Relaxed structures from a DFT study of one W atom on free-standing pristine monolayer 1H-WSe2, at 6% biaxial tension

They can include metastable forms and reference structures, such as a clean host or a free molecule. Learned potentials proposed many of the starting structures, and made any amorphous part.

A slab (Se54W28, net moment 2 μB), relaxed in r2SCAN+rVV10:
82
Lattice="15.7371 9.0858 0 -15.7371 9.0858 0 0 0 17" pbc="T T F"
Se 1.747 1.373 6.792
Se -11.929 6.885 6.794
Se -0.314 15.971 6.794
Se -1.785 1.03 6.911
Se -6.97 4.023 6.897
Se -3.499 4.05 6.898
Se 6.994 4.05 6.898
Se -0.038 4.135 6.895
Se 3.532 4.135 6.895
Se -8.643 7.05 6.896
Se 12.138 7.05 6.896
Se -5.217 7.055 6.89
Se -1.754 7.099 6.889
Se 1.747 7.097 6.896
Se 5.249 7.099 6.889
Se 8.712 7.055 6.89
Se -10.458 10.115 6.911
Se -6.985 10.09 6.898
Se -3.524 10.076 6.89
Se -0.011 10.089 6.898
Se 3.506 10.089 6.898
Se 7.019 10.076 6.889
Se 10.48 10.09 6.898
Se -1.815 13.045 6.896
Se 5.31 13.045 6.896
Se -5.273 13.109 6.897
Se 1.747 13.083 6.911
W -13.99 8.078 7.384
W -3.515 2.029 8.5
W -0.075 2.145 8.5
W 3.57 2.145 8.5
W -8.7 5.023 8.5
W -5.232 5.046 8.5
W 8.727 5.047 8.5
W -1.769 5.106 8.499
W 1.747 5.099 8.499
W 5.263 5.105 8.499
W -10.347 8.078 8.5
W -6.937 8.064 8.5
W -3.498 8.076 8.5
W -0.008 8.089 8.5
W 3.502 8.089 8.5
W 6.993 8.077 8.5
W 10.431 8.063 8.5
W 13.842 8.078 8.5
W -8.727 11.115 8.5
W -5.255 11.093 8.5
W -1.791 11.06 8.5
W 1.747 11.085 8.501
W 5.285 11.06 8.5
W 8.75 11.093 8.5
W -0.073 14.006 8.501
W 3.567 14.006 8.501
W -3.542 14.108 8.501
W -13.99 8.078 9.618
Se -1.785 1.03 10.089
Se -6.969 4.023 10.103
Se -3.499 4.05 10.102
Se 6.994 4.05 10.102
Se -0.037 4.135 10.104
Se 3.532 4.135 10.104
Se -8.643 7.05 10.105
Se -5.217 7.055 10.11
Se -1.754 7.099 10.11
Se 1.747 7.097 10.103
Se 5.249 7.099 10.11
Se 8.712 7.054 10.11
Se 12.138 7.05 10.105
Se -10.458 10.116 10.089
Se -6.985 10.09 10.102
Se -3.524 10.075 10.111
Se -0.011 10.089 10.102
Se 3.506 10.089 10.102
Se 7.019 10.075 10.111
Se 10.48 10.09 10.102
Se -1.815 13.044 10.105
Se 5.31 13.044 10.105
Se -5.273 13.109 10.103
Se 1.747 13.083 10.091
Se 1.747 1.373 10.207
Se -11.928 6.886 10.208
Se -0.314 15.972 10.208

A slab (Se54W28, net moment 2 μB), relaxed in r2SCAN+rVV10:
82
Lattice="15.7371 9.0858 0 -15.7371 9.0858 0 0 0 17" pbc="T T F"
Se 1.792 1.036 6.284
Se -6.981 4.055 6.276
Se -3.488 4.059 6.281
Se 0.032 4.059 6.282
Se 3.523 4.055 6.277
Se 7.021 4.054 6.276
Se -12.208 7.085 6.282
Se -8.718 7.079 6.265
Se -5.228 7.084 6.265
Se -1.728 7.071 6.276
Se 1.771 7.083 6.266
Se 5.261 7.078 6.265
Se 8.75 7.084 6.281
Se -10.464 10.111 6.277
Se -6.977 10.104 6.266
Se -3.478 10.1 6.277
Se 0.021 10.1 6.276
Se 3.52 10.103 6.265
Se 7.007 10.111 6.276
Se 10.487 10.121 6.283
Se -5.228 13.122 6.282
Se -1.729 13.108 6.283
Se 1.77 13.122 6.281
Se 5.259 13.14 6.275
Se -1.728 1.018 6.391
Se 12.264 7.081 6.391
Se 0.016 16.166 6.391
W 3.532 2.04 7.887
W -3.555 2.074 7.9
W 0.097 2.074 7.901
W -8.725 5.067 7.871
W -5.233 5.079 7.874
W -1.728 5.06 7.883
W 1.776 5.079 7.875
W 5.268 5.066 7.872
W 8.763 5.06 7.883
W -13.893 8.134 7.901
W -10.451 8.085 7.875
W -6.974 8.089 7.867
W -3.482 8.083 7.871
W 0.025 8.083 7.871
W 3.517 8.088 7.867
W 6.995 8.085 7.875
W 10.435 8.133 7.9
W -8.716 11.116 7.872
W -5.239 11.102 7.875
W -1.728 11.1 7.886
W 1.781 11.101 7.874
W 5.259 11.116 7.871
W 8.748 11.126 7.886
W -3.476 14.057 7.901
W 0.018 14.056 7.9
W 3.517 14.146 7.882
W 14.01 8.089 8.01
Se 1.816 1.049 9.508
Se -1.731 1.195 9.549
Se 7.012 4.049 9.472
Se -6.985 4.068 9.475
Se -3.5 4.093 9.487
Se 0.043 4.093 9.488
Se 3.528 4.067 9.475
Se 12.117 6.997 9.544
Se -12.172 7.077 9.488
Se -8.711 7.079 9.474
Se -5.232 7.089 9.474
Se -1.729 7.082 9.472
Se 1.775 7.089 9.474
Se 5.254 7.079 9.474
Se 8.715 7.077 9.488
Se -10.451 10.108 9.475
Se -6.98 10.097 9.474
Se -3.486 10.089 9.475
Se 0.03 10.089 9.475
Se 3.523 10.097 9.474
Se 6.994 10.109 9.475
Se 10.464 10.135 9.507
Se -5.251 13.096 9.488
Se -1.729 13.081 9.508
Se 1.794 13.094 9.487
Se 5.268 13.135 9.471
Se 0.17 16.076 9.55
W 14.02 8.094 10.735

A slab (Se54W28, net moment 4 μB), relaxed in r2SCAN+rVV10:
82
Lattice="15.7371 9.0858 0 -15.7371 9.0858 0 0 0 17" pbc="T T F"
Se -3.488 4.032 6.18
Se 3.529 4.032 6.181
Se -8.726 7.057 6.165
Se -5.229 7.058 6.164
Se -1.734 7.059 6.172
Se 1.775 7.059 6.173
Se 5.269 7.058 6.164
Se 8.767 7.056 6.166
Se -10.465 10.086 6.172
Se -6.971 10.083 6.158
Se -3.478 10.086 6.158
Se 0.02 10.079 6.165
Se 3.518 10.085 6.158
Se 7.012 10.083 6.158
Se 10.505 10.086 6.173
Se -8.718 13.113 6.164
Se -5.227 13.11 6.158
Se -1.73 13.107 6.164
Se 1.77 13.107 6.164
Se 5.268 13.109 6.158
Se 8.758 13.113 6.164
Se -3.478 16.133 6.173
Se 0.02 16.127 6.181
Se 3.518 16.133 6.172
Se -1.712 1.006 6.266
Se 0.02 4.008 6.266
Se -13.984 10.092 6.266
W -5.239 5.043 7.77
W 5.28 5.043 7.77
W -1.771 5.068 7.792
W 1.812 5.068 7.792
W -10.468 8.062 7.772
W -6.974 8.067 7.762
W -3.484 8.077 7.766
W 0.02 8.067 7.772
W 3.525 8.077 7.766
W 7.015 8.067 7.763
W 10.509 8.062 7.772
W -12.17 11.113 7.792
W -8.708 11.093 7.766
W -5.225 11.093 7.759
W -1.731 11.091 7.762
W 1.772 11.091 7.762
W 5.266 11.093 7.759
W 8.748 11.093 7.766
W 12.21 11.113 7.792
W -6.971 14.12 7.763
W -3.484 14.108 7.766
W 0.02 14.105 7.77
W 3.525 14.108 7.766
W 7.011 14.12 7.762
W -1.735 17.096 7.792
W 1.776 17.096 7.792
W 0.02 2.007 7.912
Se -3.51 4.045 9.392
Se 3.55 4.045 9.392
Se 0.02 4.151 9.436
Se -8.719 7.052 9.364
Se -5.234 7.065 9.366
Se -1.744 7.091 9.379
Se 1.785 7.091 9.379
Se 5.275 7.065 9.367
Se 8.759 7.052 9.365
Se -13.86 10.02 9.436
Se 13.9 10.02 9.436
Se -10.431 10.078 9.379
Se -6.965 10.083 9.365
Se -3.481 10.091 9.365
Se 0.02 10.088 9.365
Se 3.522 10.091 9.365
Se 7.005 10.083 9.365
Se 10.472 10.078 9.379
Se -8.709 13.114 9.367
Se -5.23 13.104 9.365
Se -1.733 13.099 9.367
Se 1.774 13.099 9.367
Se 5.271 13.104 9.364
Se 8.75 13.114 9.366
Se -3.501 16.108 9.379
Se 0.02 16.102 9.392
Se 3.541 16.108 9.379
W 0.02 2.007 10.842

A slab (Se54W28, net moment 2 μB), relaxed in r2SCAN+rVV10:
82
Lattice="15.7371 9.0858 0 -15.7371 9.0858 0 0 0 17" pbc="T T F"
Se -3.477 4.276 6.822
Se 0.01 4.277 6.821
Se 8.556 6.91 6.819
Se 3.715 15.996 6.818
Se -1.733 1.292 6.852
Se 3.457 3.981 6.9
Se -8.677 7.015 6.897
Se 5.211 7.016 6.897
Se 12.07 6.973 6.906
Se -5.24 7.12 6.897
Se 1.774 7.12 6.896
Se -1.733 7.198 6.892
Se -14.108 10.001 6.947
Se -10.541 10.036 6.899
Se 7.075 10.036 6.899
Se 10.642 10.001 6.948
Se -7.037 10.069 6.887
Se -3.507 10.142 6.902
Se 0.04 10.143 6.902
Se 3.571 10.069 6.886
Se -8.828 13.036 6.894
Se 5.362 13.036 6.894
Se -5.334 13.059 6.89
Se -1.734 13.14 6.912
Se 1.868 13.059 6.889
Se 8.814 13.067 6.9
Se 0.201 16.059 6.905
W -3.439 2.426 8.501
W -0.027 2.426 8.5
W 5.19 4.988 8.5
W -5.218 5.101 8.5
W 1.752 5.102 8.5
W -1.733 5.2 8.5
W 10.186 7.793 8.501
W -10.434 8.001 8.5
W 6.968 8.001 8.5
W -6.986 8.079 8.5
W -3.496 8.143 8.5
W 0.029 8.143 8.499
W 3.52 8.079 8.499
W 12.596 8.897 8.5
W 15.413 8.897 8.5
W -12.292 11.041 8.5
W -8.796 11.035 8.5
W 5.33 11.035 8.499
W 8.827 11.041 8.5
W -5.309 11.077 8.5
W -1.733 11.133 8.499
W 1.843 11.077 8.499
W -3.584 14.022 8.5
W 0.118 14.022 8.499
W -7.108 14.056 8.5
W 3.642 14.056 8.499
W 7.081 14.074 8.5
W 2.085 16.878 8.5
Se -1.733 1.292 10.149
Se 3.457 3.982 10.1
Se -8.677 7.015 10.102
Se 5.21 7.016 10.102
Se 12.07 6.973 10.095
Se -5.24 7.12 10.103
Se 1.773 7.12 10.102
Se -1.733 7.199 10.107
Se -14.107 10.001 10.053
Se -10.541 10.036 10.1
Se 7.074 10.036 10.101
Se 10.642 10.001 10.053
Se -7.037 10.069 10.113
Se -3.507 10.142 10.097
Se 0.041 10.143 10.097
Se 3.57 10.069 10.112
Se -8.828 13.036 10.106
Se 5.361 13.036 10.105
Se -5.334 13.059 10.11
Se -1.733 13.139 10.088
Se 1.868 13.059 10.109
Se 8.814 13.067 10.1
Se 0.201 16.059 10.095
Se -3.476 4.277 10.179
Se 0.011 4.277 10.179
Se 8.556 6.91 10.182
Se 3.715 15.996 10.181

A slab (Se54W28), relaxed in r2SCAN+rVV10:
82
Lattice="15.7371 9.0858 0 -15.7371 9.0858 0 0 0 17" pbc="T T F"
Se -0.001 4.332 6.777
Se -3.724 16.01 6.781
Se 3.721 16.009 6.782
Se -1.761 1.026 6.909
Se 1.758 1.024 6.908
Se -3.469 4.075 6.914
Se 3.467 4.074 6.914
Se -8.656 7.023 6.894
Se 8.654 7.023 6.894
Se -5.218 7.07 6.896
Se 5.216 7.069 6.896
Se -1.757 7.17 6.893
Se 1.755 7.169 6.893
Se -10.481 10.049 6.919
Se 10.478 10.049 6.919
Se -7.002 10.071 6.893
Se -3.512 10.118 6.893
Se -0.001 10.144 6.897
Se 3.51 10.117 6.893
Se 7 10.071 6.893
Se -8.787 13.093 6.899
Se -5.308 13.074 6.903
Se -1.766 13.118 6.9
Se 1.764 13.117 6.9
Se 5.306 13.074 6.904
Se 8.785 13.093 6.899
Se -0.001 16.13 6.912
W -0.002 0.015 8.5
W -3.537 2.049 8.5
W 3.534 2.049 8.5
W -0.001 2.57 8.5
W -8.681 5.014 8.501
W 8.678 5.014 8.5
W -5.222 5.058 8.5
W 5.22 5.057 8.5
W -1.705 5.17 8.5
W 1.703 5.17 8.5
W 13.541 7.816 8.5
W -10.421 7.967 8.5
W 10.418 7.967 8.5
W -6.956 8.063 8.501
W -3.501 8.122 8.501
W 3.498 8.122 8.501
W 6.954 8.063 8.5
W -0.001 8.153 8.501
W -8.742 11.073 8.5
W -5.272 11.075 8.5
W -1.767 11.122 8.501
W 1.765 11.121 8.501
W 5.27 11.075 8.501
W 8.739 11.073 8.5
W -3.563 14.101 8.5
W -0.001 14.083 8.5
W 3.561 14.1 8.501
W 2.193 16.903 8.5
Se -1.761 1.025 10.091
Se 1.758 1.024 10.092
Se -3.469 4.074 10.086
Se 3.467 4.074 10.086
Se -8.656 7.023 10.107
Se 8.654 7.023 10.106
Se -5.218 7.07 10.105
Se 5.216 7.069 10.104
Se -1.757 7.169 10.108
Se 1.755 7.169 10.108
Se -10.481 10.049 10.081
Se 10.478 10.049 10.081
Se -7.002 10.071 10.108
Se -3.512 10.118 10.108
Se -0.001 10.144 10.104
Se 3.51 10.117 10.109
Se 7 10.071 10.108
Se -8.787 13.093 10.101
Se -5.308 13.074 10.097
Se -1.766 13.118 10.101
Se 1.764 13.117 10.101
Se 5.306 13.074 10.098
Se 8.785 13.093 10.102
Se -0.001 16.13 10.088
Se -0.001 4.332 10.223
Se -3.724 16.01 10.219
Se 3.721 16.01 10.219

A slab (Se54W28, net moment 2 μB), relaxed in r2SCAN+rVV10:
82
Lattice="15.7371 9.0858 0 -15.7371 9.0858 0 0 0 17" pbc="T T F"
Se 11.996 6.961 6.819
Se 1.706 7.311 6.819
Se -10.294 9.962 6.821
Se 3.699 16.028 6.821
Se -3.491 4.021 6.912
Se 3.341 3.96 6.948
Se 6.91 4.009 6.901
Se 0.005 4.235 6.906
Se -8.636 6.991 6.892
Se 5.154 7.031 6.9
Se 8.609 7.014 6.894
Se -5.2 7.056 6.902
Se -1.76 7.18 6.89
Se -13.75 9.945 6.851
Se 6.935 10.049 6.887
Se 10.376 10.029 6.89
Se 13.808 9.973 6.906
Se -6.951 10.068 6.897
Se -3.498 10.149 6.887
Se -0.033 10.217 6.894
Se 3.471 10.155 6.897
Se -5.323 13.097 6.897
Se 5.28 13.08 6.897
Se 8.764 13.069 6.902
Se -1.775 13.201 6.899
Se 1.72 13.192 6.9
Se -0.022 16.308 6.948
W 0 0.38 8.5
W 1.409 2.819 8.5
W -5.229 5.024 8.5
W 5.149 5.011 8.501
W 8.648 5.007 8.5
W -1.801 5.183 8.5
W 1.656 5.458 8.5
W -13.621 7.9 8.5
W 13.575 7.931 8.5
W -10.366 7.99 8.5
W -6.936 8.045 8.5
W 6.892 8.042 8.5
W 10.352 7.994 8.5
W -3.489 8.15 8.5
W 3.446 8.141 8.5
W -0.01 8.218 8.5
W -11.915 10.854 8.5
W 8.672 11.041 8.499
W -8.709 11.058 8.5
W -5.247 11.101 8.5
W 5.237 11.088 8.5
W 12.084 11.063 8.5
W -1.782 11.19 8.5
W 1.725 11.187 8.5
W -3.591 14.125 8.5
W 3.543 14.108 8.5
W 7.038 14.078 8.5
W -0.029 14.215 8.5
Se -3.491 4.021 10.088
Se 3.34 3.959 10.053
Se 6.91 4.009 10.1
Se 0.004 4.236 10.094
Se -8.636 6.991 10.108
Se 5.154 7.031 10.101
Se 8.609 7.015 10.106
Se -5.2 7.056 10.097
Se -1.76 7.18 10.11
Se -13.75 9.944 10.149
Se 6.935 10.049 10.112
Se 10.376 10.029 10.11
Se 13.808 9.973 10.094
Se -6.95 10.067 10.103
Se -3.498 10.149 10.112
Se -0.034 10.217 10.106
Se 3.471 10.156 10.102
Se -5.323 13.097 10.102
Se 5.28 13.079 10.103
Se 8.764 13.069 10.097
Se -1.775 13.201 10.1
Se 1.72 13.191 10.099
Se -0.022 16.307 10.053
Se 11.996 6.961 10.181
Se 1.706 7.311 10.181
Se -10.294 9.962 10.179
Se 3.699 16.028 10.179

A slab (Se54W28, net moment 2 μB), relaxed in r2SCAN+rVV10:
82
Lattice="15.7371 9.0858 0 -15.7371 9.0858 0 0 0 17" pbc="T T F"
Se -3.522 4.048 6.277
Se 6.982 4.048 6.276
Se -0.029 4.051 6.282
Se 3.49 4.052 6.281
Se -8.748 7.077 6.281
Se -5.259 7.071 6.265
Se -1.768 7.076 6.266
Se 1.73 7.064 6.276
Se 5.229 7.076 6.265
Se 8.72 7.071 6.265
Se 12.209 7.078 6.281
Se -10.485 10.114 6.283
Se -7.005 10.104 6.276
Se -3.518 10.097 6.265
Se -0.019 10.093 6.276
Se 3.48 10.093 6.277
Se 6.979 10.097 6.265
Se 10.466 10.104 6.277
Se 13.947 10.114 6.284
Se -5.257 13.133 6.276
Se -1.768 13.115 6.281
Se 1.731 13.102 6.283
Se 5.23 13.115 6.281
Se 8.719 13.133 6.276
Se 1.73 1.01 6.39
Se -0.015 16.16 6.39
Se 3.475 16.16 6.39
W -0.095 2.067 7.9
W 3.557 2.067 7.9
W -5.266 5.059 7.872
W -1.774 5.072 7.875
W 1.73 5.053 7.883
W 5.235 5.072 7.874
W 8.727 5.059 7.871
W -10.434 8.126 7.9
W -6.993 8.078 7.875
W -3.515 8.082 7.867
W -0.023 8.076 7.871
W 3.483 8.076 7.871
W 6.976 8.082 7.867
W 10.453 8.078 7.875
W 13.894 8.127 7.9
W -8.746 11.119 7.886
W -5.257 11.109 7.871
W -1.779 11.094 7.874
W 1.73 11.093 7.886
W 5.24 11.095 7.875
W 8.718 11.109 7.872
W 12.207 11.119 7.886
W -3.515 14.139 7.883
W -0.016 14.05 7.899
W 3.478 14.05 7.9
W 6.976 14.138 7.882
W 1.73 17.168 8.01
Se 1.732 1.189 9.55
Se -3.526 4.061 9.475
Se -0.041 4.086 9.488
Se 3.502 4.086 9.487
Se 6.987 4.06 9.475
Se -8.713 7.07 9.487
Se -5.252 7.072 9.474
Se -1.773 7.082 9.474
Se 1.731 7.075 9.472
Se 5.234 7.082 9.474
Se 8.713 7.072 9.474
Se 12.173 7.07 9.488
Se -10.462 10.127 9.507
Se -6.992 10.102 9.475
Se -3.521 10.09 9.474
Se -0.027 10.082 9.475
Se 3.488 10.082 9.475
Se 6.982 10.09 9.474
Se 10.453 10.102 9.475
Se 13.923 10.128 9.508
Se -5.266 13.128 9.472
Se -1.792 13.088 9.487
Se 1.731 13.075 9.507
Se 5.253 13.089 9.488
Se 8.727 13.128 9.472
Se -0.167 16.07 9.548
Se 3.624 16.074 9.545
W 1.723 17.174 10.735
